Relaxed point defects in NbCuCs2Te4 (Fddd)

Each is one defect in a periodic cell, named by the atoms that it adds and removes. Nearby atoms may have rearranged, and its site needn't be the most stable one. Unless it was free, the lattice is the bulk crystal's, which may come from another functional.

One Cu vacancy (Cs16Cu7Nb8Te32), relaxed in r2SCAN+rVV10:
63
Lattice="12.1827 0 0 0 15.3014 0 0 -22.9521 13.3006" pbc="T T T"
Cs 2.263 -1.971 1.502
Cs 8.391 -1.905 1.476
Cs 5.314 5.731 1.476
Cs 11.442 5.797 1.502
Te 5.313 0.408 1.828
Te 11.412 0.41 1.825
Te 2.294 3.416 1.825
Te 8.392 3.417 1.828
Te 8.325 8.029 1.831
Te 5.381 11.098 1.831
Te 2.321 8.083 1.856
Te 11.384 11.044 1.856
Nb 3.849 -5.738 3.325
Cu 6.853 -5.738 3.325
Nb 9.857 -5.738 3.325
Nb 0.761 1.913 3.325
Cu 3.805 1.913 3.325
Nb 6.853 1.913 3.325
Cu 9.901 1.913 3.325
Te 5.381 -7.273 4.82
Te 11.384 -7.218 4.794
Te 2.321 -4.258 4.794
Te 8.325 -4.203 4.82
Te 2.294 0.41 4.826
Te 8.392 0.408 4.822
Te 5.313 3.417 4.822
Te 11.412 3.416 4.826
Cs 11.442 -1.971 5.148
Cs 2.263 5.797 5.148
Cs 5.314 -1.905 5.174
Cs 8.391 5.731 5.174
Cs 3.802 -13.385 8.126
Cs 9.904 -13.392 8.126
Cs 0.761 -5.738 8.052
Cs 6.853 -5.738 8.079
Te 0.779 -11.068 8.478
Te 6.87 -11.073 8.485
Te 3.799 -8.06 8.476
Te 9.892 -8.059 8.476
Te 3.814 -3.417 8.476
Te 9.906 -3.416 8.476
Te 0.743 -0.408 8.478
Te 6.835 -0.403 8.485
Nb 2.281 -17.214 9.975
Cu 5.323 -17.214 9.975
Nb 8.371 -17.214 9.975
Cu 11.417 -17.214 9.975
Cu 2.289 -9.563 9.975
Nb 5.334 -9.563 9.975
Cu 8.382 -9.563 9.975
Nb 11.425 -9.563 9.975
Te 0.743 -18.719 11.473
Te 6.835 -18.724 11.466
Te 3.814 -15.709 11.474
Te 9.906 -15.711 11.475
Te 3.799 -11.067 11.475
Te 9.892 -11.068 11.474
Te 0.779 -8.059 11.473
Te 6.87 -8.053 11.466
Cs 3.802 -5.742 11.825
Cs 9.904 -5.735 11.825
Cs 0.761 -13.389 11.899
Cs 6.853 -13.389 11.872
